Relaxed point defects in SrLaScO4 (Cmc21)

Each is one defect in a periodic cell, named by the atoms that it adds and removes. Nearby atoms may have rearranged, and its site needn't be the most stable one. Unless it was free, the lattice is the bulk crystal's, which may come from another functional.

O in place of one La atom (La11O49Sc12Sr12, charge -2, atomic moments summing to 0.9 μB), loosely relaxed in r2SCAN:
84
Lattice="0 0 -11.6821 8.5296 6.2167 -5.841 8.5296 -6.2167 -5.841" pbc="T T T"
O 14.133 -0.917 -20.846
La 14.369 1.351 -20.326
O 12.827 -2.918 -18.897
O 14.282 0.864 -17.917
Sr 11.261 1.242 -17.522
Sc 11.348 -3.028 -17.429
Sc 8.525 3.414 -17.447
La 14.131 -1.34 -17.295
O 11.79 -1.062 -17.068
O 8.891 5.342 -17.088
O 8.43 0.275 -16.83
O 9.96 2.898 -16.045
O 7.158 2.998 -15.986
O 7.037 -3.311 -15.936
O 10.039 -3.326 -15.892
O 12.851 2.711 -15.91
O 14.058 -0.937 -14.886
Sc 8.511 -2.992 -14.586
Sr 5.647 -1.312 -14.553
Sr 11.422 -1.323 -14.565
Sr 8.571 4.911 -14.614
Sc 11.362 3.013 -14.531
Sc 5.713 3.113 -14.528
La 8.54 1.318 -14.365
La 14.396 1.352 -14.374
O 8.516 -5.168 -14.295
O 8.366 -0.92 -14.222
O 11.018 0.99 -14.177
O 5.773 1.056 -14.215
O 7.037 -3.052 -13.101
O 12.775 -3.113 -13.086
O 9.922 3.379 -13.106
O 4.168 -2.975 -12.989
O 9.895 -2.934 -13.016
O 7.087 3.433 -13.047
O 2.97 0.892 -12.046
O 14.27 0.9 -12.009
O 8.456 0.981 -11.836
Sr 8.528 -4.889 -11.736
La 8.35 -1.366 -11.709
Sr 5.678 1.329 -11.712
Sr 11.373 1.324 -11.696
Sc 5.652 -3.207 -11.592
Sc 11.348 -3.192 -11.601
Sc 8.528 3.229 -11.616
La 2.845 -1.324 -11.543
La 14.023 -1.336 -11.543
O 5.727 -1.076 -11.365
O 11.611 -1.091 -11.364
O 8.705 5.234 -11.253
O 7.149 -3.291 -10.211
O 9.976 2.887 -10.185
O 10.018 -3.482 -10.095
O 4.266 2.688 -10.092
O 12.846 2.697 -10.054
O 7.139 3.029 -10.12
O 8.673 -0.982 -9.308
O 2.971 -0.938 -9.143
La 8.581 1.247 -8.875
Sr 5.644 -1.321 -8.817
Sr 11.37 -1.342 -8.816
Sr 8.564 4.926 -8.786
Sc 8.538 -3.061 -8.681
Sc 11.361 3.01 -8.672
La 2.71 1.361 -8.622
Sc 5.724 3.03 -8.648
O 8.253 -5.182 -8.362
O 6.176 1.004 -8.319
O 11.04 0.971 -8.347
O 6.974 -2.899 -7.351
O 10.057 -3.119 -7.317
O 4.176 -3.024 -7.158
O 9.899 3.343 -7.249
O 7.019 3.61 -7.132
O 2.723 0.88 -6.281
O 8.532 1.033 -6.26
Sr 8.493 -4.727 -5.861
Sc 5.699 -2.961 -5.754
Sr 5.822 1.25 -5.791
La 2.812 -1.324 -5.642
O 5.188 -1.021 -5.372
O 4.28 2.772 -4.31
O 2.819 -0.936 -3.184
La 2.907 1.382 -2.72

O in place of one La atom (La11O49Sc12Sr12, charge -4, atomic moments summing to 0.9 μB), loosely relaxed in r2SCAN:
84
Lattice="0 0 -11.6821 8.5296 6.2167 -5.841 8.5296 -6.2167 -5.841" pbc="T T T"
O 13.919 -0.787 -20.824
La 14.355 1.379 -20.297
O 12.88 -2.857 -18.891
O 14.411 0.902 -17.91
Sc 11.361 -3.026 -17.46
Sr 11.225 1.257 -17.537
Sc 8.54 3.284 -17.492
La 14.146 -1.346 -17.432
O 11.779 -1.035 -17.099
O 9.009 5.349 -17.049
O 7.03 3.424 -16.094
O 12.861 2.685 -15.979
O 9.944 2.868 -15.982
O 10.058 -3.431 -15.92
O 7.057 -3.234 -15.938
O 6.638 0.927 -15.19
O 14.129 -0.923 -15.029
Sr 5.615 -1.294 -14.699
Sc 8.563 -3.034 -14.598
Sr 11.476 -1.357 -14.6
Sc 5.746 2.793 -14.55
Sc 11.444 3.039 -14.567
Sr 8.576 4.873 -14.637
La 8.807 1.235 -14.4
La 14.38 1.332 -14.441
O 8.259 -5.197 -14.287
O 8.963 -1 -14.281
O 11.309 0.977 -14.215
O 5.04 0.886 -13.823
O 9.992 -3.23 -13.085
O 4.283 -3.024 -13.112
O 12.853 -3.013 -13.074
O 7.149 -2.771 -13.056
O 10.001 3.244 -13.1
O 7.132 3.265 -13.135
O 8.518 0.904 -11.977
O 14.282 0.879 -12.042
O 2.838 0.964 -11.99
Sr 8.467 -4.914 -11.765
La 8.742 -1.39 -11.709
Sr 11.444 1.307 -11.716
Sc 11.415 -3.312 -11.619
Sc 5.687 -3.064 -11.616
Sc 8.557 3.122 -11.644
La 14.075 -1.379 -11.466
La 2.832 -1.282 -11.539
Sr 5.72 1.278 -11.531
O 11.353 -1.139 -11.42
O 8.756 5.18 -11.398
O 5.387 -1.058 -11.209
O 9.973 -3.462 -10.188
O 7.138 -3.265 -10.202
O 9.955 2.817 -10.177
O 7.137 3.036 -10.19
O 12.826 2.736 -10.142
O 4.276 2.758 -10.096
O 8.666 -0.976 -9.29
O 2.954 -0.959 -9.053
Sr 8.612 4.893 -8.88
Sr 5.668 -1.327 -8.772
Sr 11.441 -1.346 -8.806
Sc 8.544 -3.029 -8.705
La 2.865 1.366 -8.66
Sc 11.369 3.017 -8.704
Sc 5.775 3.133 -8.683
La 8.604 1.215 -8.588
O 8.379 -5.202 -8.427
O 6.042 1.036 -8.428
O 11.075 0.975 -8.31
O 10.073 -3.055 -7.353
O 7.02 -2.96 -7.367
O 4.253 -3.025 -7.224
O 10.007 3.48 -7.245
O 7.095 3.708 -7.225
O 2.911 0.836 -6.311
O 8.48 1.239 -6.299
Sr 8.539 -4.769 -5.87
Sr 5.924 1.185 -5.881
Sc 5.745 -3.016 -5.789
La 2.862 -1.369 -5.732
O 5.242 -1.067 -5.512
O 4.256 2.738 -4.279
O 2.798 -0.972 -3.324
La 2.765 1.325 -2.715

O in place of one Sc atom (La12O49Sc11Sr12, charge +1, atomic moments summing to 1.8 μB), loosely relaxed in r2SCAN:
84
Lattice="0 0 -11.6821 8.5296 6.2167 -5.841 8.5296 -6.2167 -5.841" pbc="T T T"
O 14.025 -0.949 -20.828
La 13.882 1.242 -20.177
O 12.786 -2.973 -18.894
O 14.176 0.942 -17.816
Sc 11.375 -3.128 -17.459
Sr 11.303 1.321 -17.482
Sc 8.5 3.171 -17.461
La 14.068 -1.357 -17.307
La 8.545 -1.324 -17.259
O 11.609 -1.061 -17.085
O 8.814 5.208 -17.097
O 9.911 -3.352 -16.062
O 7.097 3.032 -15.982
O 12.766 3.103 -15.96
O 9.914 2.861 -15.938
O 7.135 -3.922 -15.822
O 8.75 -0.639 -15.075
O 14.222 -0.936 -14.961
O 8.124 -3.849 -14.824
Sr 11.154 -1.301 -14.572
Sr 8.511 4.851 -14.649
Sr 5.811 -1.321 -14.502
Sc 5.651 3.091 -14.521
Sc 11.353 3.159 -14.491
La 14.061 1.303 -14.427
La 8.433 1.427 -14.436
O 8.337 -5.145 -14.306
O 5.974 1.051 -14.208
O 11.67 1.105 -14.199
O 12.714 -2.995 -13.102
O 9.923 3.285 -13.068
O 9.847 -2.944 -12.985
O 4.249 -2.826 -13.005
O 7.029 3.49 -13.014
O 7.197 -2.742 -12.916
O 2.834 0.892 -12.103
O 14.124 0.938 -12.054
O 8.542 0.968 -12.021
Sr 5.705 1.306 -11.712
Sr 11.359 1.335 -11.678
Sr 8.488 -4.811 -11.628
Sc 11.338 -3.147 -11.584
La 8.539 -1.319 -11.575
Sc 8.487 3.137 -11.599
Sc 5.654 -3.093 -11.531
La 2.696 -1.328 -11.467
La 14.016 -1.343 -11.539
O 6.001 -1.046 -11.314
O 11.535 -1.046 -11.331
O 8.733 5.232 -11.33
O 9.929 -3.228 -10.127
O 4.196 2.696 -10.079
O 9.936 2.878 -10.126
O 12.901 2.894 -10.056
O 7.086 2.957 -10.14
O 7.002 -3.474 -10.012
O 8.497 -0.929 -9.124
O 2.659 -0.809 -9.066
Sr 5.764 -1.295 -8.778
Sr 11.323 -1.345 -8.782
Sr 8.474 4.898 -8.801
Sc 8.506 -3.11 -8.662
Sc 5.659 3.045 -8.653
Sc 11.362 3.176 -8.677
La 8.463 1.325 -8.597
La 2.616 1.508 -8.589
O 8.832 -5.196 -8.422
O 6.046 1.028 -8.28
O 11.507 1.035 -8.336
O 9.933 -2.808 -7.195
O 9.943 3.339 -7.233
O 7.138 -3.016 -7.143
O 4.225 -2.646 -7.125
O 7.015 3.497 -7.146
O 2.72 0.924 -6.204
O 8.558 0.963 -6.221
Sr 8.599 -4.928 -5.982
Sc 5.642 -3.059 -5.784
Sr 5.773 1.247 -5.787
La 2.606 -1.288 -5.703
O 6.162 -1.135 -5.26
O 4.219 2.735 -4.285
O 2.884 -0.924 -3.33
La 2.721 1.316 -2.78

O in place of one Sc atom (La12O49Sc11Sr12, charge -1), loosely relaxed in r2SCAN:
84
Lattice="0 0 -11.6821 8.5296 6.2167 -5.841 8.5296 -6.2167 -5.841" pbc="T T T"
O 14.001 -0.982 -20.849
La 13.891 1.256 -20.276
O 12.863 -3.002 -18.841
O 14.348 0.946 -17.959
Sr 11.286 1.329 -17.544
Sc 8.527 3.157 -17.464
Sc 11.372 -3.085 -17.444
La 14.117 -1.322 -17.348
La 8.569 -1.392 -17.191
O 11.696 -1.016 -17.094
O 8.667 5.186 -17.096
O 9.892 -3.237 -16.117
O 12.695 2.82 -15.986
O 7.055 2.968 -16.038
O 9.87 2.815 -15.894
O 7.083 -3.782 -15.843
O 14.232 -0.908 -14.976
O 8.785 -0.656 -14.986
Sr 8.528 4.824 -14.661
O 7.754 -3.918 -14.557
Sr 11.228 -1.325 -14.58
O 8.419 -5.219 -14.503
Sr 5.899 -1.362 -14.491
Sc 5.665 3.054 -14.511
Sc 11.349 3.099 -14.493
La 14.037 1.318 -14.43
La 8.44 1.419 -14.388
O 6.007 1.012 -14.149
O 11.621 1.048 -14.086
O 4.335 -2.942 -13.119
O 7.092 3.522 -13.064
O 10.016 -3.106 -13.049
O 12.895 -2.875 -12.985
O 9.973 3.243 -13.008
O 7.182 -2.379 -12.647
O 2.717 0.947 -12.055
O 14.101 0.94 -12.017
O 8.496 0.99 -11.963
Sr 8.366 -4.748 -11.783
Sr 5.688 1.29 -11.656
Sc 11.418 -3.249 -11.61
La 14.135 -1.352 -11.551
La 8.836 -1.329 -11.646
Sr 11.369 1.334 -11.628
Sc 8.494 3.161 -11.595
Sc 5.642 -2.966 -11.535
La 2.793 -1.282 -11.436
O 8.809 5.294 -11.362
O 11.433 -1.078 -11.347
O 5.16 -0.969 -11.106
O 9.905 -3.339 -10.196
O 7.032 3.039 -10.21
O 12.788 2.96 -10.161
O 9.863 2.891 -10.064
O 6.931 -3.428 -9.964
O 4.156 2.709 -10.017
O 8.498 -0.949 -9.219
O 2.585 -0.89 -9.049
Sr 11.368 -1.368 -8.828
Sr 8.513 4.929 -8.811
Sc 8.498 -3.093 -8.682
Sr 5.719 -1.263 -8.748
La 2.487 1.52 -8.68
Sc 5.682 3.063 -8.665
Sc 11.358 3.2 -8.681
La 8.497 1.281 -8.609
O 8.789 -5.174 -8.364
O 11.473 1.02 -8.427
O 6.109 1.049 -8.324
O 9.987 -2.751 -7.266
O 4.279 -2.657 -7.182
O 10.027 3.345 -7.162
O 7.127 3.47 -7.232
O 7.186 -2.993 -7.104
O 3.04 0.871 -6.28
O 8.614 0.914 -6.255
Sr 8.59 -4.915 -5.895
Sc 5.656 -3.057 -5.776
Sr 5.749 1.23 -5.823
La 2.668 -1.281 -5.713
O 6.159 -1.114 -5.26
O 4.194 2.694 -4.2
O 2.813 -0.906 -3.303
La 2.673 1.323 -2.736

O in place of one Sc atom (La12O49Sc11Sr12, charge -3), loosely relaxed in r2SCAN:
84
Lattice="0 0 -11.6821 8.5296 6.2167 -5.841 8.5296 -6.2167 -5.841" pbc="T T T"
O 14.164 -0.915 -20.757
La 14.705 1.458 -20.116
O 12.787 -3.068 -18.932
O 12.816 3.076 -18.893
O 14.407 0.925 -17.719
Sr 11.26 1.272 -17.479
Sc 8.536 3.165 -17.465
Sc 11.383 -3.115 -17.443
La 14.167 -1.346 -17.324
O 11.778 -1.057 -17.139
O 8.521 5.23 -17.102
La 8.464 -1.515 -16.982
O 7.179 -3.815 -16.351
O 9.898 -3.339 -16.126
O 7.1 2.965 -15.998
O 9.926 2.852 -15.944
O 12.762 2.926 -15.916
O 7.318 -2.916 -15.199
O 9.126 -0.542 -15.052
O 14.281 -0.953 -14.982
Sr 11.412 -1.316 -14.594
Sr 8.492 4.799 -14.628
Sr 5.537 -1.314 -14.478
La 14.136 1.335 -14.522
Sc 5.689 3.059 -14.511
Sc 11.352 3.122 -14.477
La 10.602 -4.704 -14.398
La 8.476 1.418 -14.418
O 6.067 1.006 -14.177
O 11.713 1.077 -14.142
O 8.427 -5.393 -13.925
O 9.897 3.208 -13.064
O 10.057 -2.816 -13.011
O 7.041 3.428 -12.977
O 12.93 -2.893 -12.942
O 7.09 -2.587 -12.817
O 2.692 0.919 -12.171
O 14.109 0.922 -12.205
O 8.523 0.906 -12.008
La 8.639 -1.434 -11.704
Sr 5.69 1.309 -11.694
Sr 11.427 1.293 -11.678
Sc 11.451 -3.116 -11.578
Sc 8.503 3.056 -11.561
Sr 8.502 -4.888 -11.488
Sc 5.642 -3.04 -11.54
La 14.204 -1.281 -11.502
La 2.829 -1.298 -11.446
O 5.217 -0.972 -11.277
O 11.703 -1.024 -11.224
O 8.734 5.149 -11.231
O 7.046 -3.306 -10.093
O 9.979 -3.117 -10.135
O 4.199 2.726 -10.077
O 12.887 2.746 -10.076
O 7.095 2.874 -10.125
O 9.965 2.888 -10.129
O 8.342 -0.911 -9.268
O 2.592 -0.875 -9.111
Sr 5.634 -1.263 -8.795
Sr 8.508 4.834 -8.771
Sc 8.497 -2.937 -8.694
Sr 11.486 -1.289 -8.743
Sc 11.397 2.942 -8.654
O 8.796 -5.167 -8.592
Sc 5.654 2.949 -8.64
La 8.503 1.231 -8.535
O 10.969 0.971 -8.277
O 6.026 0.987 -8.235
O 6.986 -3.013 -7.341
O 9.898 -2.709 -7.198
O 7.128 3.394 -7.221
O 10.031 3.463 -7.168
O 4.132 -2.57 -7.116
Sr 8.653 -4.944 -6.125
O 2.643 0.943 -6.08
O 8.524 0.931 -6.15
Sc 5.604 -3.071 -5.812
Sr 5.825 1.252 -5.79
La 2.606 -1.308 -5.64
O 6.026 -1.112 -5.273
O 4.256 2.647 -4.224
O 2.984 -0.929 -3.292
La 2.695 1.351 -2.837

O in place of one Sc atom (La12O49Sc11Sr12, charge -2, atomic moments summing to 0.9 μB), loosely relaxed in r2SCAN:
84
Lattice="0 0 -11.6821 8.5296 6.2167 -5.841 8.5296 -6.2167 -5.841" pbc="T T T"
O 14.013 -0.937 -20.893
La 14.037 1.395 -20.374
O 12.836 -2.93 -18.857
O 14.232 0.951 -17.929
Sr 11.313 1.321 -17.567
Sc 8.542 3.116 -17.481
Sr 8.475 -4.838 -17.435
Sc 11.354 -3.052 -17.44
La 14.096 -1.288 -17.356
La 8.463 -1.404 -17.157
O 8.185 5.199 -17.171
O 11.689 -0.994 -17.056
O 9.909 -3.197 -16.072
O 7.074 2.892 -16.021
O 12.696 2.872 -16.018
O 6.871 -3.49 -15.909
O 9.858 2.899 -15.915
O 8.932 -5.216 -14.898
O 14.34 -0.872 -14.942
O 8.677 -0.653 -14.934
Sr 8.535 4.785 -14.708
Sr 11.139 -1.339 -14.566
Sr 6.052 -1.386 -14.516
Sc 5.662 3.069 -14.512
Sc 11.351 3.115 -14.507
La 14.017 1.35 -14.399
La 8.429 1.444 -14.361
O 5.999 1.043 -14.103
O 11.569 1.052 -14.144
O 7.914 -5.348 -13.993
O 4.368 -2.887 -13.17
O 7.094 3.562 -13.07
O 10.068 -3.166 -13.037
O 12.912 -2.799 -12.98
O 9.957 3.265 -13.018
O 7.236 -2.663 -12.738
O 14.017 0.941 -12.025
O 2.804 0.973 -12.018
O 8.475 0.986 -11.97
Sr 8.461 -4.77 -11.67
Sr 11.33 1.335 -11.656
Sc 5.682 -3.092 -11.582
Sc 11.425 -3.142 -11.583
La 8.732 -1.355 -11.649
Sr 5.69 1.321 -11.641
Sc 8.496 3.219 -11.575
La 2.974 -1.284 -11.468
La 14.313 -1.31 -11.532
O 11.191 -1.053 -11.34
O 8.844 5.277 -11.284
O 5.317 -1.006 -11.21
O 12.618 3.038 -10.263
O 7.001 3.038 -10.247
O 9.933 -3.335 -10.142
O 6.956 -3.48 -9.974
O 4.181 2.831 -10.046
O 9.778 2.85 -9.993
O 8.398 -0.954 -9.24
O 2.677 -0.878 -9.117
Sr 5.722 -1.301 -8.776
Sr 11.392 -1.308 -8.813
Sc 5.691 3.144 -8.686
Sc 11.337 3.175 -8.672
Sr 8.541 4.967 -8.749
Sc 8.501 -3.096 -8.648
La 8.405 1.292 -8.641
La 2.758 1.495 -8.591
O 5.917 1.052 -8.419
O 11.448 1.064 -8.411
O 8.844 -5.139 -8.269
O 7.196 3.274 -7.31
O 7.124 -2.977 -7.16
O 4.239 -2.66 -7.246
O 9.943 -2.642 -7.211
O 10.082 3.5 -7.08
O 8.66 0.914 -6.278
O 3.112 0.883 -6.244
Sr 5.696 1.299 -5.865
Sc 5.649 -3.025 -5.739
La 2.732 -1.299 -5.681
O 6.067 -1.005 -5.359
O 4.2 2.74 -4.194
O 2.732 -0.883 -3.294
La 2.689 1.336 -2.718

Sr in place of one O atom (La12O47Sc12Sr13, charge +2), loosely relaxed in r2SCAN:
84
Lattice="0 0 -11.6821 8.5296 6.2167 -5.841 8.5296 -6.2167 -5.841" pbc="T T T"
O 14.288 -1.063 -20.549
La 14.019 1.297 -20.283
O 12.994 -2.854 -18.635
O 14.369 1.024 -17.956
La 8.713 -1.3 -17.553
Sr 11.373 1.362 -17.566
Sr 8.549 -4.961 -17.472
Sc 8.537 3.242 -17.499
Sc 11.336 -3.021 -17.392
La 14.393 -1.28 -17.433
O 11.111 -0.976 -17.204
O 8.12 5.183 -16.957
O 9.741 -3.123 -16.074
O 12.808 2.85 -16.081
O 7.128 2.68 -15.989
O 9.984 3.096 -16.02
O 6.864 -3.369 -15.76
O 12.529 -3.297 -15.699
O 14.121 -0.887 -15.073
Sr 5.343 -1.402 -15.017
La 8.905 1.543 -14.674
Sr 11.396 -1.317 -14.606
Sc 11.476 3.211 -14.571
Sc 8.459 -3.084 -14.486
La 14.133 1.341 -14.484
Sr 8.409 4.917 -14.502
O 11.283 1.082 -14.378
Sc 5.682 2.843 -14.445
O 8.716 -5.144 -14.236
O 5.133 0.854 -14.039
O 4.389 -2.835 -13.186
O 7.282 2.639 -13.213
O 10.097 -2.918 -13.12
Sr 6.963 -0.118 -12.961
O 10.056 3.324 -13.048
O 13.026 -2.836 -12.862
O 7.363 -2.576 -12.828
O 14.155 0.873 -12.034
O 8.872 0.802 -11.857
O 2.752 0.939 -11.784
Sr 8.535 -4.922 -11.721
Sr 11.394 1.276 -11.745
Sc 11.507 -3.241 -11.591
Sc 5.785 -3.05 -11.615
Sc 8.543 2.973 -11.639
O 8.259 5.104 -11.609
La 3.045 -1.365 -11.498
La 14.288 -1.352 -11.362
La 9.057 -1.46 -11.268
O 11.385 -1.102 -11.179
O 5.497 -0.977 -11.217
Sr 5.266 1.437 -11.215
O 12.649 2.93 -10.303
O 6.961 2.999 -10.301
O 9.967 -3.423 -10.171
O 7.04 -3.408 -10.004
O 9.769 2.83 -10.013
O 3.016 -0.915 -9.042
O 8.591 -0.992 -8.917
Sr 8.571 4.881 -8.913
Sr 11.517 -1.371 -8.652
Sr 5.774 -1.31 -8.699
Sc 11.316 3.091 -8.718
Sc 5.683 3.217 -8.655
Sc 8.555 -3.264 -8.631
La 2.595 1.335 -8.637
La 8.372 1.332 -8.641
O 5.974 1.094 -8.502
O 11.625 1.047 -8.37
O 8.704 -5.272 -8.308
O 4.398 -3.068 -7.362
O 10.093 -2.963 -7.301
O 7.225 3.403 -7.348
O 7.289 -2.957 -7.051
O 10.092 3.542 -7.135
O 2.896 0.917 -6.287
O 8.643 1.016 -6.247
Sr 5.775 1.297 -5.954
Sc 5.714 -3.215 -5.798
La 2.963 -1.353 -5.846
O 5.418 -1.074 -5.74
O 4.22 2.799 -4.16
O 2.753 -0.951 -3.482
La 2.763 1.257 -2.689

Sr in place of one O atom (La12O47Sc12Sr13, charge +4), loosely relaxed in r2SCAN:
84
Lattice="0 0 -11.6821 8.5296 6.2167 -5.841 8.5296 -6.2167 -5.841" pbc="T T T"
O 14.17 -1.072 -20.765
La 14.118 1.221 -20.156
O 12.892 -2.884 -18.802
O 14.175 0.876 -17.765
Sc 11.389 -3.132 -17.385
La 14.405 -1.402 -17.363
Sr 11.496 1.27 -17.37
Sc 8.501 3.179 -17.447
O 8.818 5.198 -17.149
O 10.963 -1.097 -17.047
O 7.354 -2.312 -15.959
O 12.908 2.937 -15.959
O 10.016 2.987 -16.012
O 10.063 -3.642 -15.851
O 7.164 2.953 -15.929
O 14.172 -0.888 -14.957
Sr 5.02 -1.328 -14.903
Sc 8.509 -3.356 -14.577
Sr 11.461 -1.336 -14.594
Sr 8.44 4.925 -14.621
La 8.826 1.701 -14.506
Sc 5.694 2.936 -14.497
Sc 11.505 3.177 -14.546
O 8.081 -5.244 -14.365
O 11.18 1.037 -14.384
La 14.257 1.363 -14.431
O 5.831 0.862 -14.191
Sr 7.382 -0.796 -13.456
O 6.847 -3.08 -13.311
O 12.735 -2.941 -13.07
O 9.608 -2.402 -13.079
O 7.171 3.181 -13.074
O 9.987 3.361 -13.116
O 4.1 -2.664 -12.943
O 8.739 0.857 -12.219
O 3.039 0.886 -12.014
O 14.403 0.91 -11.92
Sr 11.468 1.337 -11.781
Sr 8.42 -4.898 -11.709
Sc 11.349 -3.172 -11.614
Sc 5.74 -3.011 -11.612
Sr 5.626 1.327 -11.595
Sc 8.581 3.026 -11.582
La 2.677 -1.363 -11.524
La 14.101 -1.328 -11.43
O 6.328 -1.017 -11.306
O 8.464 5.125 -11.345
O 11.497 -1.047 -11.182
La 8.975 -1.176 -10.993
O 7.11 -3.428 -10.082
O 9.944 -3.252 -10.125
O 9.943 2.578 -10.123
O 7.15 2.897 -10.115
O 4.31 2.993 -10.13
O 12.917 2.735 -10.048
O 3.074 -0.942 -9.059
Sr 8.598 4.891 -8.803
Sr 5.764 -1.326 -8.745
O 8.626 -0.906 -8.696
La 3.142 1.302 -8.691
Sc 5.705 3.223 -8.651
Sc 8.527 -3.25 -8.635
Sr 11.535 -1.371 -8.625
Sc 11.333 2.857 -8.644
La 8.359 1.45 -8.468
O 5.732 1.078 -8.42
O 8.68 -5.232 -8.334
O 11.659 0.949 -8.141
O 9.841 3.158 -7.308
O 4.344 -3.167 -7.235
O 10.023 -3.051 -7.223
O 7.149 -2.905 -7.165
O 7.025 3.456 -7.138
O 2.448 1.042 -6.417
O 8.331 0.979 -6.096
La 8.704 -1.306 -6.014
Sr 8.499 -4.944 -5.846
La 2.691 -1.207 -5.83
Sr 5.751 1.307 -5.832
Sc 5.695 -2.998 -5.735
O 5.038 -1.003 -5.667
O 4.189 2.658 -4.285
O 2.632 -0.915 -3.436
La 2.711 1.329 -2.69

Sr in place of one O atom (La12O47Sc12Sr13, charge +3, atomic moments summing to 0.3 μB), loosely relaxed in r2SCAN:
84
Lattice="0 0 -11.6821 8.5296 6.2167 -5.841 8.5296 -6.2167 -5.841" pbc="T T T"
O 14.293 -1.069 -20.55
La 13.998 1.289 -20.3
O 12.985 -2.856 -18.628
O 14.412 1.036 -17.98
La 8.716 -1.317 -17.644
Sr 11.361 1.368 -17.555
Sr 8.555 -4.958 -17.481
Sc 8.532 3.245 -17.486
Sc 11.328 -3.013 -17.383
La 14.404 -1.272 -17.445
O 11.092 -0.969 -17.21
O 8.11 5.189 -16.957
O 9.717 -3.06 -16.059
O 12.826 2.85 -16.08
O 7.131 2.666 -15.978
O 9.983 3.112 -16.012
O 6.862 -3.334 -15.744
O 12.527 -3.294 -15.702
O 14.116 -0.88 -15.08
Sr 5.312 -1.407 -15.013
La 8.93 1.573 -14.659
Sr 11.454 -1.32 -14.599
Sc 11.481 3.21 -14.576
Sc 8.468 -3.172 -14.474
La 14.151 1.343 -14.476
Sr 8.409 4.909 -14.504
O 11.265 1.064 -14.398
Sc 5.682 2.847 -14.445
O 8.742 -5.153 -14.227
O 5.131 0.85 -14.058
O 4.384 -2.838 -13.182
O 7.279 2.627 -13.212
O 10.081 -2.865 -13.122
O 10.045 3.314 -13.067
Sr 6.922 -0.114 -12.956
O 13.012 -2.83 -12.875
O 7.356 -2.497 -12.875
O 14.155 0.872 -12.025
O 8.882 0.779 -11.926
O 2.74 0.953 -11.766
Sr 11.399 1.274 -11.756
Sr 8.553 -4.938 -11.696
Sc 11.506 -3.226 -11.59
Sc 5.796 -3.062 -11.629
Sc 8.542 2.97 -11.643
O 8.274 5.096 -11.611
La 3.046 -1.358 -11.508
La 14.285 -1.35 -11.365
La 9.049 -1.458 -11.218
O 11.372 -1.096 -11.165
O 5.502 -0.97 -11.214
Sr 5.263 1.446 -11.224
O 12.641 2.924 -10.301
O 6.959 2.995 -10.307
O 9.976 -3.423 -10.161
O 7.067 -3.393 -10.03
O 9.765 2.801 -10.02
O 3.048 -0.916 -9.034
O 8.587 -0.986 -8.853
Sr 8.579 4.872 -8.91
Sr 5.78 -1.315 -8.695
Sc 11.305 3.075 -8.717
Sc 5.688 3.225 -8.655
Sc 8.557 -3.278 -8.634
Sr 11.524 -1.375 -8.641
La 2.654 1.329 -8.62
La 8.362 1.342 -8.613
O 5.951 1.096 -8.508
O 11.633 1.04 -8.359
O 8.704 -5.278 -8.319
O 4.392 -3.075 -7.356
O 10.084 -2.964 -7.292
O 7.223 3.39 -7.344
O 7.27 -2.991 -7.071
O 10.084 3.53 -7.131
O 2.873 0.921 -6.282
O 8.624 1.01 -6.225
Sr 5.754 1.305 -5.95
Sc 5.714 -3.217 -5.79
La 2.972 -1.359 -5.844
O 5.424 -1.07 -5.727
O 4.225 2.8 -4.167
O 2.75 -0.962 -3.481
La 2.771 1.25 -2.696

Sr in place of one La atom (La11O48Sc12Sr13, charge -1), loosely relaxed in r2SCAN:
84
Lattice="0 0 -11.6821 8.5296 6.2167 -5.841 8.5296 -6.2167 -5.841" pbc="T T T"
O 14.136 -0.896 -20.789
La 14.333 1.361 -20.293
O 12.798 -3.006 -18.909
O 14.318 0.893 -17.915
Sr 11.29 1.297 -17.512
Sc 8.507 3.15 -17.461
Sc 11.384 -3.122 -17.428
Sr 8.515 -1.37 -17.358
La 14.101 -1.336 -17.336
O 11.688 -1.061 -17.122
O 8.862 5.248 -17.1
O 7.091 -3.321 -15.968
O 9.965 2.917 -16.01
O 7.111 3.048 -15.985
O 10 -3.252 -15.932
O 12.867 2.707 -15.895
O 14.081 -0.898 -14.952
O 8.441 -0.916 -14.879
Sr 5.627 -1.291 -14.588
Sr 11.429 -1.315 -14.595
Sr 8.551 4.887 -14.627
Sc 8.527 -3.01 -14.528
Sc 11.362 3 -14.514
Sc 5.709 3.063 -14.506
La 8.527 1.304 -14.43
La 14.384 1.356 -14.396
O 8.655 -5.154 -14.251
O 5.998 1.038 -14.18
O 11.011 0.983 -14.176
O 12.764 -3.054 -13.085
O 7.054 -2.959 -13.097
O 9.946 3.405 -13.081
O 4.183 -2.931 -12.988
O 9.876 -2.755 -12.976
O 12.738 3.139 -13.014
O 7.056 3.511 -13.004
O 2.779 0.919 -12.068
O 14.401 0.898 -12.042
O 8.483 0.958 -11.999
Sr 8.55 -4.887 -11.706
Sr 5.759 1.329 -11.688
Sr 11.307 1.296 -11.692
Sc 5.643 -3.156 -11.584
Sc 11.365 -3.112 -11.591
La 8.324 -1.337 -11.552
Sc 8.533 3.221 -11.6
La 2.689 -1.333 -11.522
La 14.1 -1.331 -11.513
O 5.875 -1.058 -11.303
O 11.711 -1.058 -11.278
O 8.808 5.24 -11.222
O 7.128 -3.33 -10.157
O 9.968 2.867 -10.163
O 9.993 -3.34 -10.092
O 4.247 2.681 -10.096
O 7.118 3.036 -10.135
O 12.853 2.658 -10.046
O 8.586 -0.935 -9.201
O 2.978 -0.916 -9.116
Sr 5.613 -1.302 -8.775
Sr 11.415 -1.31 -8.764
Sr 8.545 4.904 -8.766
Sc 8.529 -3.034 -8.669
Sc 5.705 3.032 -8.661
Sc 11.357 3.012 -8.668
La 2.683 1.342 -8.606
La 8.555 1.302 -8.575
O 8.433 -5.148 -8.364
O 6.075 1.016 -8.322
O 11.092 0.988 -8.286
O 9.914 3.382 -7.258
O 9.958 -2.886 -7.212
O 7.054 -2.809 -7.246
O 7.031 3.547 -7.159
O 2.707 0.936 -6.248
O 8.488 1.023 -6.177
Sr 8.525 -4.857 -5.845
Sr 5.749 1.293 -5.835
Sc 5.651 -3.074 -5.738
La 2.8 -1.3 -5.663
O 5.357 -1.048 -5.412
O 4.239 2.703 -4.253
O 2.89 -0.908 -3.249
La 2.745 1.383 -2.743
